Relaxed crystal structures

BaMo(BO3)2 (P-1), relaxed in r2SCAN+U:
{"group": "P-1", "cell": {"a": 5.025, "b": 5.114, "c": 6.324, "alpha": 91.63, "beta": 111.6, "gamma": 119.35}, "sites": [["Ba", "1a", 0, 0, 0], ["Mo", "1g", 0, 0.5, 0.5], ["B", "2i", 0.4619, 0.2265, 0.6999], ["O", "2i", 0.2285, 0.5504, 0.2914], ["O", "2i", 0.2457, 0.3157, 0.7014], ["O", "2i", 0.3977, 0.9397, 0.7209]]}

Ba2AlMoO6 (I4/mmm), relaxed in r2SCAN+U:
{"group": "I4/mmm", "cell": {"a": 5.653, "c": 7.846}, "sites": [["Ba", "4d", 0, 0.5, 0.25], ["Al", "2a", 0, 0, 0], ["Mo", "2b", 0, 0, 0.5], ["O", "4e", 0, 0, 0.2555], ["O", "8h", 0.2443, 0.2443, 0]]}

Ba2ZnMoO6 (Fm-3m), relaxed in r2SCAN+U:
{"group": "Fm-3m", "cell": {"a": 8.112}, "sites": [["Ba", "8c", 0.25, 0.25, 0.25], ["Zn", "4a", 0, 0, 0], ["Mo", "4b", 0.5, 0.5, 0.5], ["O", "24e", 0.2626, 0, 0]]}
